Relaxed crystal structures

Ti2WO7 (Cmmm), relaxed in r2SCAN+rVV10:
{"group": "Cmmm", "cell": {"a": 3.788, "b": 22.901, "c": 3.027}, "sites": [["Ti", "4i", 0, 0.3029, 0], ["W", "2a", 0, 0, 0], ["O", "2b", 0.5, 0, 0], ["O", "4i", 0, 0.2175, 0], ["O", "4j", 0, 0.0534, 0.5], ["O", "4j", 0, 0.3451, 0.5]]}

Ti2WO7 (C2/m), relaxed in r2SCAN+rVV10:
{"group": "C2/m", "cell": {"a": 20.261, "b": 3.748, "c": 11.516, "beta": 120.74}, "sites": [["W", "2a", 0, 0, 0], ["W", "4i", 0.1837, 0, 0.003], ["Ti", "4i", 0.117, 0, 0.375], ["Ti", "4i", 0.298, 0, 0.3786], ["Ti", "4i", 0.9256, 0, 0.3811], ["O", "2b", 0, 0.5, 0], ["O", "4i", 0.0449, 0, 0.1872], ["O", "4i", 0.1009, 0, 0.021], ["O", "4i", 0.2059, 0, 0.3701], ["O", "4i", 0.0242, 0, 0.4177], ["O", "4i", 0.2494, 0, 0.1871], ["O", "4i", 0.8708, 0, 0.1794], ["O", "4i", 0.29, 0, -0.0047], ["O", "4i", 0.3999, 0, 0.3693], ["O", "4i", 0.371, 0, 0.5811], ["O", "4i", 0.174, 0, 0.591]]}

Ti2WO7 (P-1), relaxed in r2SCAN+rVV10:
{"group": "P-1", "cell": {"a": 5.397, "b": 4.722, "c": 8.788, "alpha": 75, "beta": 90.85, "gamma": 90.44}, "sites": [["Ti", "1a", 0, 0, 0], ["Ti", "1e", 0.5, 0.5, 0], ["W", "2i", 0.6847, 0.8499, 0.3078], ["Ti", "2i", 0.175, 0.3618, 0.2899], ["O", "2i", 0.2025, 0.2861, 0.0818], ["O", "2i", 0.7016, 0.1371, 0.0798], ["O", "2i", 0.0035, 0.7193, 0.2066], ["O", "2i", 0.5149, 0.5871, 0.2066], ["O", "2i", 0.9089, 0.1347, 0.3474], ["O", "2i", 0.4143, 0.0212, 0.3477], ["O", "2i", 0.747, 0.6009, 0.4975]]}

Ti2WO7 (P2/c), relaxed in r2SCAN+rVV10:
{"group": "P2/n", "cell": {"a": 4.63, "b": 5.492, "c": 17.08, "beta": 90.76}, "sites": [["Ti", "2e", 0.25, 0.0424, 0.25], ["Ti", "2f", 0.75, 0.5525, 0.25], ["W", "4g", 0.2505, 0.7087, 0.4051], ["Ti", "4g", 0.7481, 0.1988, 0.3934], ["O", "4g", 0.5335, 0.2436, 0.295], ["O", "4g", 0.4709, 0.7439, 0.2947], ["O", "4g", 0.0448, 0.0001, 0.3492], ["O", "4g", 0.9674, 0.5142, 0.3503], ["O", "4g", 0.5316, 0.9519, 0.4264], ["O", "4g", 0.4739, 0.4573, 0.4263], ["O", "4g", 0.0862, 0.7484, 0.4988]]}

Ti2WO7 (P21/c), no spin, relaxed in r2SCAN+rVV10:
{"group": "P2_1/n", "cell": {"a": 4.633, "b": 17.072, "c": 5.494, "beta": 90.65}, "sites": [["Ti", "4e", 0.2522, 0.2493, 0.0478], ["W", "4e", 0.2571, 0.4052, 0.7075], ["Ti", "4e", 0.7565, 0.3934, 0.2], ["O", "4e", 0.5447, 0.2956, 0.2454], ["O", "4e", 0.4815, 0.2943, 0.742], ["O", "4e", 0.0532, 0.3495, 0.0004], ["O", "4e", 0.9751, 0.3501, 0.5138], ["O", "4e", 0.5365, 0.4264, 0.9519], ["O", "4e", 0.4771, 0.4264, 0.4573], ["O", "4e", 0.0865, 0.4987, 0.7469]]}

Ti2WO7 (P21), relaxed in r2SCAN+rVV10:
{"group": "P2_1", "cell": {"a": 5.332, "b": 5.33, "c": 34.459, "beta": 89.93}, "sites": [["Ti", "2a", 0.2502, 0.0002, 0], ["O", "2a", 0.4995, 0.2505, 0.0118], ["O", "2a", 0.0003, 0.7497, 0.0117], ["Ti", "2a", 0.4994, 0.2503, 0.0693], ["Ti", "2a", -0.0005, 0.75, 0.0692], ["O", "2a", 0.2502, -0.0004, 0.0576], ["O", "2a", 0.749, 0.5007, 0.0576], ["O", "2a", 0.75, 0.0009, 0.081], ["O", "2a", 0.2488, 0.4995, 0.0811], ["Ti", "2a", 0.7495, 0, 0.1386], ["Ti", "2a", 0.2487, 0.5005, 0.1387], ["O", "2a", 0.5001, 0.2512, 0.127], ["O", "2a", -0.002, 0.7491, 0.1267], ["O", "2a", 0.0002, 0.2491, 0.1505], ["O", "2a", 0.4975, 0.7515, 0.1503], ["Ti", "2a", 0.0025, 0.2507, 0.2077], ["Ti", "2a", 0.5002, 0.7548, 0.2074], ["O", "2a", 0.7537, -0.0057, 0.1958], ["O", "2a", 0.2433, 0.5049, 0.1962], ["O", "2a", 0.2511, 0.0031, 0.2193], ["O", "2a", 0.7391, 0.4903, 0.2194], ["W", "2a", 0.2237, -0.028, 0.282], ["Ti", "2a", 0.7153, 0.4691, 0.2768], ["O", "2a", -0.0122, 0.2286, 0.267], ["O", "2a", 0.4967, 0.7583, 0.2663], ["O", "2a", 0.4761, 0.2473, 0.2809], ["O", "2a", 0.0003, 0.7305, 0.2772], ["O", "2a", 0.2373, 0.9733, 0.3338], ["O", "2a", 0.7417, 0.5188, 0.3328], ["W", "2a", 0.2398, -0.0403, 0.3944], ["W", "2a", 0.75, 0.4592, 0.3835], ["O", "2a", 0.5291, 0.2053, 0.3859], ["O", "2a", 0.0328, 0.2747, 0.3857], ["O", "2a", 0.9569, 0.7744, 0.3926], ["O", "2a", 0.4607, 0.7061, 0.3916], ["O", "2a", 0.2484, 0.018, 0.4453], ["O", "2a", 0.7461, 0.4664, 0.4436], ["W", "2a", 0.2556, -0.0438, 0.5048], ["O", "2a", 0.4616, 0.276, 0.5024], ["O", "2a", 0.9658, 0.206, 0.5023]]}

Ti2WO7 (P21), relaxed in r2SCAN+rVV10:
{"group": "P2_1", "cell": {"a": 5.359, "b": 5.363, "c": 9.011, "beta": 107.15}, "sites": [["Ti", "2a", 0.2489, 0, -0.0002], ["W", "2a", 0.6725, 0.211, 0.2902], ["Ti", "2a", 0.1734, 0.7045, 0.2782], ["O", "2a", 0.5231, 0.237, 0.0456], ["O", "2a", 0.0278, 0.7331, 0.0464], ["O", "2a", 0.3797, -0.0149, 0.2336], ["O", "2a", 0.8676, 0.4781, 0.2329], ["O", "2a", 0.9032, -0.0184, 0.2836], ["O", "2a", 0.4047, 0.4759, 0.2854], ["O", "2a", 0.7522, 0.2279, 0.4979]]}

Ti2WO7 (P21/c), relaxed in r2SCAN+rVV10:
{"group": "P2_1/n", "cell": {"a": 5.397, "b": 4.723, "c": 17.045, "beta": 90.87}, "sites": [["Ti", "4e", -0.0061, 0.7379, 0.7478], ["W", "4e", 0.6875, 0.7507, 0.9056], ["Ti", "4e", 0.1749, 0.2535, 0.893], ["O", "4e", 0.2043, 0.0893, 0.7905], ["O", "4e", 0.7007, 0.9366, 0.7902], ["O", "4e", 0.0025, 0.5791, 0.8533], ["O", "4e", 0.5177, 0.4475, 0.8531], ["O", "4e", 0.9104, 0.0579, 0.9232], ["O", "4e", 0.4176, 0.9484, 0.9238], ["O", "4e", 0.7472, 0.5978, 1]]}

Ti2WO7 (P21), relaxed in r2SCAN+rVV10:
{"group": "P2_1", "cell": {"a": 5.395, "b": 4.713, "c": 17.069, "beta": 91}, "sites": [["Ti", "2a", 0.1, 1.0085, 0.0706], ["Ti", "2a", 0.604, 0.4873, 0.0712], ["W", "2a", 0.7914, -0.004, 0.2265], ["Ti", "2a", 0.2794, 0.5046, 0.2165], ["W", "2a", 0.4192, 0.5023, 0.4172], ["Ti", "2a", 0.9296, 0.99, 0.4271], ["O", "2a", 0.8983, 0.6894, 0.03], ["O", "2a", 0.3968, 0.8271, 0.0305], ["O", "2a", 0.3075, 0.3313, 0.1125], ["O", "2a", 0.8054, 0.1835, 0.112], ["O", "2a", 0.1073, 0.8236, 0.1747], ["O", "2a", 0.6209, 0.6951, 0.1747], ["O", "2a", 0.0173, 0.3035, 0.2448], ["O", "2a", 0.5241, 0.1972, 0.2455], ["O", "2a", 0.8536, 0.8443, 0.3214], ["O", "2a", 0.3574, 0.65, 0.3221], ["O", "2a", 0.1931, 0.19, 0.4007], ["O", "2a", 0.6862, 0.2989, 0.3985], ["O", "2a", 0.1005, 0.6659, 0.4681], ["O", "2a", 0.584, 0.8061, 0.4672]]}

Ti2WO7 (P21), relaxed in r2SCAN+rVV10:
{"group": "P2_1", "cell": {"a": 5.396, "b": 4.708, "c": 34.166, "beta": 91.02}, "sites": [["Ti", "2a", 0.1037, 0.995, 0.0364], ["Ti", "2a", 0.6051, 0.5089, 0.0361], ["Ti", "2a", 0.8084, 0.0049, 0.1072], ["Ti", "2a", 0.3134, 0.4881, 0.1079], ["Ti", "2a", 0.9901, 0.5034, 0.1801], ["Ti", "2a", 0.64, 0.989, 0.2855], ["Ti", "2a", 0.7811, 0.489, 0.3583], ["Ti", "2a", 0.4295, 0.0014, 0.4636], ["W", "2a", 0.5022, 0.9959, 0.1853], ["W", "2a", 0.1297, 0.5014, 0.2805], ["W", "2a", 0.2915, 0.001, 0.3633], ["W", "2a", 0.9192, 0.4896, 0.4586], ["O", "2a", 0.396, 0.821, 0.0149], ["O", "2a", 0.8959, 0.6921, 0.0149], ["O", "2a", 0.8128, 0.1911, 0.0571], ["O", "2a", 0.3134, 0.3227, 0.057], ["O", "2a", 0.6061, 0.6908, 0.0868], ["O", "2a", 0.105, 0.8234, 0.087], ["O", "2a", 0.018, 0.3297, 0.1284], ["O", "2a", 0.5159, 0.1835, 0.1281], ["O", "2a", 0.8173, 0.8224, 0.1593], ["O", "2a", 0.3308, 0.6943, 0.1593], ["O", "2a", 0.7277, 0.3027, 0.1945], ["O", "2a", 0.2344, 0.1961, 0.1948], ["O", "2a", 0.5642, 0.8429, 0.2326], ["O", "2a", 0.0681, 0.6493, 0.2329], ["O", "2a", 0.9036, 0.1888, 0.2722], ["O", "2a", 0.3967, 0.2978, 0.2711], ["O", "2a", 0.8112, 0.6649, 0.3059], ["O", "2a", 0.2946, 0.805, 0.3055], ["O", "2a", 0.6101, 0.1646, 0.3378], ["O", "2a", 0.1268, 0.305, 0.3383], ["O", "2a", 0.5174, 0.6884, 0.3715], ["O", "2a", 0.0243, 0.7978, 0.3726], ["O", "2a", 0.8568, 0.3431, 0.411], ["O", "2a", 0.3538, 0.1474, 0.4109], ["O", "2a", 0.6933, 0.8022, 0.4504], ["O", "2a", 0.1864, 0.6927, 0.4492], ["O", "2a", 0.6006, 0.3259, 0.484], ["O", "2a", 0.0838, 0.1856, 0.4836]]}

Ti2WO7 (P-1), no spin, relaxed in r2SCAN+rVV10:
{"group": "P-1", "cell": {"a": 5.394, "b": 4.711, "c": 17.067, "alpha": 90.66, "beta": 90.95, "gamma": 90.49}, "sites": [["Ti", "2i", 0.8524, 0.0098, 0.0698], ["Ti", "2i", 0.3581, 0.4849, 0.0724], ["W", "2i", 0.542, 1.0025, 0.227], ["Ti", "2i", 0.0306, 0.5131, 0.2163], ["W", "2i", 0.1667, 0.5047, 0.4171], ["Ti", "2i", 0.6799, 0.9904, 0.4274], ["O", "2i", 0.6474, 0.6829, 0.0302], ["O", "2i", 0.1464, 0.8208, 0.0304], ["O", "2i", 0.0571, 0.3294, 0.1128], ["O", "2i", 0.5553, 0.1812, 0.1121], ["O", "2i", 0.8567, 0.8239, 0.1748], ["O", "2i", 0.37, 0.6951, 0.1748], ["O", "2i", 0.7676, 0.3078, 0.2452], ["O", "2i", 0.2739, 0.2, 0.2455], ["O", "2i", 0.6021, 0.8499, 0.3214], ["O", "2i", 0.1083, 0.6549, 0.3223], ["O", "2i", 0.9424, 0.1951, 0.3987], ["O", "2i", 0.4359, 0.3062, 0.4004], ["O", "2i", 0.8492, 0.6754, 0.4677], ["O", "2i", 0.3364, 0.8167, 0.4676]]}

Ti2WO7 (P1), relaxed in r2SCAN+rVV10:
{"group": "P1", "cell": {"a": 5.316, "b": 5.317, "c": 35.037, "alpha": 89.96, "beta": 89.99, "gamma": 89.31}, "sites": [["Ti", "1a", 0.25, 0, 0], ["Ti", "1a", 0.7499, 0.5001, 0], ["Ti", "1a", 0.4999, 0.2497, 0.0679], ["Ti", "1a", -0.0001, 0.7497, 0.0679], ["Ti", "1a", 0.7499, -0.0007, 0.1372], ["Ti", "1a", 0.2497, 0.4993, 0.1372], ["Ti", "1a", -0.0026, 0.2466, 0.2045], ["Ti", "1a", 0.4982, 0.7474, 0.2045], ["Ti", "1a", 0.5, 0.7503, 0.9307], ["Ti", "1a", 0, 0.2503, 0.9308], ["Ti", "1a", 0.2499, 0.5005, 0.8628], ["Ti", "1a", 0.7502, 0.0007, 0.8628], ["Ti", "1a", -0.0001, 0.7534, 0.7937], ["Ti", "1a", 0.4998, 0.2532, 0.7937], ["Ti", "1a", 0.7694, 0.4825, 0.7272], ["Ti", "1a", 0.2706, 0.9815, 0.7271], ["W", "1a", 0.2647, 1.0142, 0.2804], ["W", "1a", 0.7657, 0.5135, 0.2804], ["W", "1a", 0.2284, 0.9944, 0.3932], ["W", "1a", 0.7305, 0.4881, 0.3931], ["W", "1a", 0.2395, 0.9739, 0.5058], ["W", "1a", 0.7338, 0.477, 0.5058], ["W", "1a", 0.7225, 0.4764, 0.6184], ["W", "1a", 0.2196, 0.9829, 0.6184], ["O", "1a", 0.4997, 0.2502, 0.0135], ["O", "1a", 0.0002, 0.7497, 0.0135], ["O", "1a", 0.2499, -0.0002, 0.059], ["O", "1a", 0.75, 0.4997, 0.059], ["O", "1a", 0.7498, -0.0004, 0.0822], ["O", "1a", 0.25, 0.4997, 0.0823], ["O", "1a", 0.4998, 0.2493, 0.1277], ["O", "1a", -0.0002, 0.7494, 0.1276], ["O", "1a", 0, 0.2495, 0.1507], ["O", "1a", 0.4996, 0.7491, 0.1507], ["O", "1a", 0.7503, -0.0011, 0.1956], ["O", "1a", 0.2496, 0.4994, 0.1961], ["O", "1a", 0.2512, 1.0001, 0.2199], ["O", "1a", 0.7503, 0.4996, 0.2199], ["O", "1a", 0.9902, 0.2389, 0.2676], ["O", "1a", 0.5228, 0.7715, 0.2677], ["O", "1a", 0.4907, 0.2724, 0.2769], ["O", "1a", 1.0239, 0.7392, 0.2767], ["O", "1a", 0.2522, 1.0027, 0.3301], ["O", "1a", 0.7546, 0.5037, 0.3301], ["O", "1a", 0.53, 0.2193, 0.3859], ["O", "1a", 0.0327, 0.2843, 0.3853], ["O", "1a", 0.9725, 0.778, 0.3864], ["O", "1a", 0.4763, 0.7267, 0.3853], ["O", "1a", 0.2453, -0.0007, 0.4426], ["O", "1a", 0.7428, 0.4947, 0.4425], ["O", "1a", 0.465, 0.2752, 0.499], ["O", "1a", 0.9724, 0.2229, 0.4983], ["O", "1a", 0.5002, 0.7503, 0.9905], ["O", "1a", -0.0002, 0.2499, 0.9905], ["O", "1a", 0.7499, 0.5002, 0.9451], ["O", "1a", 0.25, 0.0003, 0.945], ["O", "1a", 0.25, 0.5004, 0.9218], ["O", "1a", 0.75, 0.0004, 0.9218], ["O", "1a", 0.5002, 0.7505, 0.8764], ["O", "1a", 0.0001, 0.2506, 0.8764], ["O", "1a", 0.0002, 0.7508, 0.8534], ["O", "1a", 0.5001, 0.2507, 0.8534], ["O", "1a", 0.2493, 0.4996, 0.808], ["O", "1a", 0.7523, 0.0026, 0.808], ["O", "1a", 0.7528, 0.4994, 0.7851], ["O", "1a", 0.2563, 0.9958, 0.7851], ["O", "1a", 0.0015, 0.7516, 0.7392], ["O", "1a", 0.5018, 0.2512, 0.7392], ["O", "1a", 0.5061, 0.7532, 0.7207], ["O", "1a", 0.0064, 0.2537, 0.7217], ["O", "1a", 0.7374, 0.4816, 0.6678], ["O", "1a", 0.2354, -0.0101, 0.6679], ["O", "1a", 0.4682, 0.7164, 0.6111], ["O", "1a", 0.9639, 0.7665, 0.6118], ["O", "1a", 0.0239, 0.2731, 0.6102], ["O", "1a", 0.5202, 0.2092, 0.6112], ["O", "1a", 0.7419, 0.492, 0.5552], ["O", "1a", 0.2424, 0.986, 0.5552], ["O", "1a", 0.529, 0.7785, 0.4979], ["O", "1a", 0.0224, 0.7188, 0.4983]]}

Ti2WO7 (P1), no spin, relaxed in r2SCAN+rVV10:
{"group": "P1", "cell": {"a": 3.833, "b": 3.731, "c": 17.471, "alpha": 90, "beta": 90.19, "gamma": 89.97}, "sites": [["Ti", "1a", 0, 0.035, 0], ["Ti", "1a", 0.4976, -0.0116, 0.1305], ["Ti", "1a", 0.5046, 0.491, 0.2702], ["Ti", "1a", -0.0115, 0.4909, 0.4035], ["W", "1a", 0.0835, -0.0091, 0.5553], ["W", "1a", 0.0673, -0.0103, 0.7819], ["O", "1a", 0.4987, -0.0093, 0.0246], ["O", "1a", -0.0106, 0.4929, 0.987], ["O", "1a", 0.0014, 0.0001, 0.1163], ["O", "1a", 0.5023, 0.4913, 0.1615], ["O", "1a", 0.5035, -0.0091, 0.2539], ["O", "1a", 0.0051, 0.491, 0.2976], ["O", "1a", 0.5094, 0.4909, 0.3897], ["O", "1a", 0.0161, -0.0091, 0.4367], ["O", "1a", 0.0267, 0.4909, 0.5321], ["O", "1a", 0.5425, -0.0091, 0.5495], ["O", "1a", 0.0352, -0.0091, 0.6546], ["O", "1a", 0.5316, -0.0098, 0.7691], ["O", "1a", 0.0174, 0.4903, 0.7645], ["O", "1a", 0.0423, -0.0079, 0.8809]]}
